Relaxed structures from a DFT study of aniline adsorbed on Si(100)-(2×1), with one F on each dimer atom

They can include metastable forms and reference structures, such as a clean host or a free molecule. Learned potentials proposed many of the starting structures, and made any amorphous part.

A slab (C6F8H23NSi56), relaxed in r2SCAN+rVV10 with the first 32 atoms held:
94
Lattice="10.8715 0 0 0 10.8715 0 0 0 31" pbc="T T F"
H 0.805 0.805 5.004
H 6.24 0.804 5
H 1.912 1.912 5.004
H 7.35 1.914 5
H 3.523 3.523 5.004
H 8.957 3.522 5
H 4.63 4.63 5.004
H 10.068 4.632 5
H 0.804 6.24 5
H 6.241 6.241 5.004
H 7.348 7.348 5.004
H 1.914 7.35 5
H 3.522 8.957 5
H 8.959 8.959 5.004
H 4.632 10.068 5
H 10.066 10.066 5.004
Si 0 0 5.927
Si 5.436 0 5.927
Si 2.718 2.718 5.927
Si 8.154 2.718 5.927
Si 0 5.436 5.927
Si 5.436 5.436 5.927
Si 2.718 8.154 5.927
Si 8.154 8.154 5.927
Si 4.077 1.359 7.286
Si 9.513 1.359 7.286
Si 1.359 4.077 7.286
Si 6.795 4.077 7.286
Si 4.077 6.795 7.286
Si 9.513 6.795 7.286
Si 1.359 9.513 7.286
Si 6.795 9.513 7.286
Si 8.134 0.017 8.643
Si 5.456 2.696 8.643
Si 10.852 2.742 8.641
Si 8.174 5.417 8.645
Si 2.696 5.456 8.642
Si 0.018 8.133 8.643
Si 5.42 8.173 8.643
Si 2.741 10.852 8.643
Si 1.362 1.365 9.922
Si 4.074 4.075 9.926
Si 6.798 6.797 9.935
Si 9.51 9.509 9.933
Si 6.796 1.356 10.069
Si 9.514 4.079 10.072
Si 1.355 6.793 10.069
Si 4.083 9.512 10.07
Si 0.002 0.007 11.24
Si 5.432 5.434 11.249
Si 2.718 2.718 11.259
Si 8.157 8.15 11.274
Si 8.156 2.713 11.458
Si 10.867 5.44 11.47
Si 2.717 8.155 11.451
Si 5.445 10.867 11.469
Si 9.571 1.293 12.72
Si 4.023 1.412 12.727
Si 1.413 4.02 12.73
Si 6.737 4.131 12.714
Si 4.127 6.736 12.716
Si 1.299 9.576 12.702
Si 9.457 6.853 12.755
Si 6.862 9.456 12.751
Si 2.213 0.496 13.921
Si 0.502 2.208 13.925
Si 4.934 3.221 13.922
Si 3.222 4.932 13.927
Si 7.639 5.931 13.934
Si 5.928 7.643 13.926
Si 10.398 8.654 13.947
Si 8.671 10.368 13.957
F 8.237 0.031 15.411
F 2.6 0.102 15.427
F 0.108 2.589 15.433
F 5.328 2.839 15.43
F 2.847 5.318 15.437
F 7.98 5.46 15.434
F 5.47 8.016 15.424
F 0.106 8.219 15.369
N 8.043 8.228 16.641
H 7.476 7.398 16.738
H 7.461 9.05 16.725
C 9.137 8.236 17.527
H 9.297 6.095 17.586
H 9.233 10.38 17.661
C 9.724 7.033 17.922
C 9.691 9.443 17.958
C 10.859 7.042 18.718
C 10.828 9.44 18.753
H 0.436 6.101 19.012
C 0.552 8.243 19.134
H 0.378 10.384 19.078
H 1.441 8.246 19.751

A slab (C6F8H23NSi56), relaxed in r2SCAN+rVV10 with the first 32 atoms held:
94
Lattice="10.8715 0 0 0 10.8715 0 0 0 31" pbc="T T F"
H 0.805 0.805 5.004
H 6.24 0.804 5
H 1.912 1.912 5.004
H 7.35 1.914 5
H 3.523 3.523 5.004
H 8.957 3.522 5
H 4.63 4.63 5.004
H 10.068 4.632 5
H 0.804 6.24 5
H 6.241 6.241 5.004
H 7.348 7.348 5.004
H 1.914 7.35 5
H 3.522 8.957 5
H 8.959 8.959 5.004
H 4.632 10.068 5
H 10.066 10.066 5.004
Si 0 0 5.927
Si 5.436 0 5.927
Si 2.718 2.718 5.927
Si 8.154 2.718 5.927
Si 0 5.436 5.927
Si 5.436 5.436 5.927
Si 2.718 8.154 5.927
Si 8.154 8.154 5.927
Si 4.077 1.359 7.286
Si 9.513 1.359 7.286
Si 1.359 4.077 7.286
Si 6.795 4.077 7.286
Si 4.077 6.795 7.286
Si 9.513 6.795 7.286
Si 1.359 9.513 7.286
Si 6.795 9.513 7.286
Si 8.134 0.022 8.645
Si 5.461 2.697 8.645
Si 10.852 2.738 8.646
Si 8.173 5.414 8.637
Si 2.702 5.455 8.647
Si 0.024 8.136 8.64
Si 5.409 8.175 8.643
Si 2.733 10.853 8.641
Si 1.358 1.357 9.935
Si 4.086 4.077 9.936
Si 6.787 6.787 9.918
Si 9.522 9.517 9.926
Si 6.797 1.361 10.077
Si 9.511 4.081 10.067
Si 1.364 6.801 10.069
Si 4.064 9.513 10.069
Si 8.164 8.134 11.221
Si 2.733 2.707 11.257
Si 5.443 5.436 11.274
Si 0.005 10.868 11.27
Si 8.171 2.716 11.466
Si 0.002 5.446 11.452
Si 2.708 8.161 11.479
Si 5.429 10.861 11.454
Si 9.576 1.293 12.733
Si 4.029 1.402 12.742
Si 1.426 4.029 12.7
Si 6.753 4.121 12.738
Si 4.124 6.739 12.745
Si 9.467 6.874 12.716
Si 6.861 9.428 12.666
Si 1.282 9.564 12.764
Si 2.198 0.517 13.938
Si 0.5 2.244 13.905
Si 4.946 3.209 13.939
Si 3.226 4.916 13.926
Si 7.665 5.945 13.908
Si 5.958 7.653 13.894
Si 10.233 8.776 13.889
Si 8.399 10.568 14.026
F 7.271 0.856 14.515
F 0.119 2.711 15.396
F 2.833 5.29 15.441
F 8.041 5.607 15.44
F 5.683 8.118 15.425
F 10.552 8.311 15.43
F 2.569 0.145 15.464
F 5.297 2.862 15.472
N 8.38 10.145 15.996
H 8.809 9.238 16.179
H 7.393 10.086 16.241
C 9.041 0.285 16.822
H 7.33 1.589 16.854
H 0.012 10.048 16.911
C 10.36 0.079 17.203
C 8.35 1.434 17.183
C 0.123 1.043 17.977
C 8.999 2.386 17.957
H 8.47 3.288 18.237
H 1.154 0.891 18.27
C 10.316 2.193 18.356
H 10.818 2.947 18.95

A slab (C6F8H23NSi56), relaxed in r2SCAN+rVV10 with the first 32 atoms held:
94
Lattice="10.8715 0 0 0 10.8715 0 0 0 31" pbc="T T F"
H 0.805 0.805 5.004
H 6.24 0.804 5
H 1.912 1.912 5.004
H 7.35 1.914 5
H 3.523 3.523 5.004
H 8.957 3.522 5
H 4.63 4.63 5.004
H 10.068 4.632 5
H 0.804 6.24 5
H 6.241 6.241 5.004
H 7.348 7.348 5.004
H 1.914 7.35 5
H 3.522 8.957 5
H 8.959 8.959 5.004
H 4.632 10.068 5
H 10.066 10.066 5.004
Si 0 0 5.927
Si 5.436 0 5.927
Si 2.718 2.718 5.927
Si 8.154 2.718 5.927
Si 0 5.436 5.927
Si 5.436 5.436 5.927
Si 2.718 8.154 5.927
Si 8.154 8.154 5.927
Si 4.077 1.359 7.286
Si 9.513 1.359 7.286
Si 1.359 4.077 7.286
Si 6.795 4.077 7.286
Si 4.077 6.795 7.286
Si 9.513 6.795 7.286
Si 1.359 9.513 7.286
Si 6.795 9.513 7.286
Si 8.129 0.021 8.641
Si 5.454 2.699 8.644
Si 10.854 2.739 8.643
Si 8.175 5.417 8.643
Si 2.698 5.453 8.643
Si 0.02 8.131 8.642
Si 5.416 8.176 8.643
Si 2.738 10.854 8.643
Si 1.362 1.362 9.932
Si 4.075 4.075 9.935
Si 6.796 6.797 9.927
Si 9.506 9.51 9.922
Si 6.791 1.359 10.072
Si 9.514 4.077 10.069
Si 1.359 6.79 10.069
Si 4.077 9.518 10.069
Si 10.864 10.87 11.239
Si 2.72 2.716 11.272
Si 5.438 5.439 11.251
Si 8.153 8.155 11.259
Si 5.43 0.006 11.471
Si 8.155 2.717 11.458
Si 0.003 5.429 11.467
Si 2.716 8.157 11.452
Si 9.577 1.3 12.716
Si 1.415 4.012 12.747
Si 6.738 4.134 12.719
Si 4.135 6.746 12.716
Si 9.458 6.85 12.727
Si 6.85 9.46 12.731
Si 1.294 9.575 12.703
Si 4.014 1.416 12.754
Si 2.212 0.479 13.95
Si 4.935 3.233 13.935
Si 3.225 4.945 13.924
Si 7.649 5.938 13.923
Si 5.939 7.651 13.927
Si 10.374 8.659 13.922
Si 8.663 10.371 13.924
Si 0.497 2.206 13.953
F 10.816 2.655 15.395
F 5.39 2.887 15.44
F 2.851 5.404 15.422
F 8.033 5.546 15.431
F 5.552 8.026 15.437
F 10.768 8.271 15.427
F 2.651 10.773 15.371
F 8.283 10.767 15.432
N 2.588 2.837 16.64
H 1.787 3.449 16.709
H 3.438 3.373 16.743
C 2.531 1.747 17.527
H 4.665 1.532 17.629
H 0.383 1.707 17.621
C 3.71 1.129 17.947
C 1.301 1.225 17.934
C 1.259 0.087 18.727
C 3.655 10.866 18.741
H 0.298 10.56 19.031
C 2.432 10.331 19.13
H 4.578 10.392 19.053
H 2.395 9.44 19.743

A slab (C6F8H23NSi56), relaxed in r2SCAN+rVV10 with the first 32 atoms held:
94
Lattice="10.8715 0 0 0 10.8715 0 0 0 31" pbc="T T F"
H 0.805 0.805 5.004
H 6.24 0.804 5
H 1.912 1.912 5.004
H 7.35 1.914 5
H 3.523 3.523 5.004
H 8.957 3.522 5
H 4.63 4.63 5.004
H 10.068 4.632 5
H 0.804 6.24 5
H 6.241 6.241 5.004
H 7.348 7.348 5.004
H 1.914 7.35 5
H 3.522 8.957 5
H 8.959 8.959 5.004
H 4.632 10.068 5
H 10.066 10.066 5.004
Si 0 0 5.927
Si 5.436 0 5.927
Si 2.718 2.718 5.927
Si 8.154 2.718 5.927
Si 0 5.436 5.927
Si 5.436 5.436 5.927
Si 2.718 8.154 5.927
Si 8.154 8.154 5.927
Si 4.077 1.359 7.286
Si 9.513 1.359 7.286
Si 1.359 4.077 7.286
Si 6.795 4.077 7.286
Si 4.077 6.795 7.286
Si 9.513 6.795 7.286
Si 1.359 9.513 7.286
Si 6.795 9.513 7.286
Si 8.139 0.019 8.643
Si 5.456 2.699 8.641
Si 10.853 2.732 8.643
Si 8.172 5.417 8.642
Si 2.698 5.462 8.64
Si 0.02 8.136 8.643
Si 5.412 8.174 8.642
Si 2.737 10.851 8.645
Si 1.355 1.351 9.937
Si 4.078 4.085 9.923
Si 6.788 6.795 9.927
Si 9.521 9.517 9.937
Si 6.795 1.356 10.063
Si 9.513 4.074 10.063
Si 1.366 6.805 10.069
Si 4.071 9.508 10.072
Si 2.717 2.728 11.24
Si 8.145 8.159 11.246
Si 5.431 5.44 11.262
Si 0.016 10.856 11.286
Si 0.004 5.439 11.442
Si 8.154 2.712 11.453
Si 2.716 8.159 11.483
Si 5.435 10.869 11.452
Si 9.565 1.302 12.728
Si 4.019 1.422 12.698
Si 1.412 4.027 12.712
Si 6.741 4.125 12.718
Si 4.13 6.741 12.746
Si 9.455 6.85 12.695
Si 6.846 9.458 12.727
Si 1.318 9.561 12.791
Si 2.222 0.544 13.931
Si 0.494 2.231 13.92
Si 4.936 3.209 13.919
Si 3.223 4.916 13.922
Si 7.667 5.928 13.908
Si 5.959 7.635 13.923
Si 10.347 8.639 13.929
Si 8.653 10.367 13.931
F 2.665 0.301 15.441
F 0.108 2.635 15.421
F 5.325 2.818 15.423
F 2.834 5.274 15.441
F 8.063 5.551 15.415
F 10.63 8.173 15.44
F 8.264 10.743 15.44
F 5.627 7.984 15.457
H 1.849 7.444 16.447
H 3.506 7.504 16.424
N 2.656 8.048 16.404
C 2.638 9.077 17.356
H 4.777 9.278 17.415
H 0.495 9.119 17.53
C 1.427 9.579 17.838
C 3.832 9.665 17.78
C 3.809 10.751 18.642
C 1.415 10.667 18.699
H 4.744 0.327 18.954
H 0.465 0.175 19.059
C 2.602 0.396 19.101
H 2.588 1.246 19.771
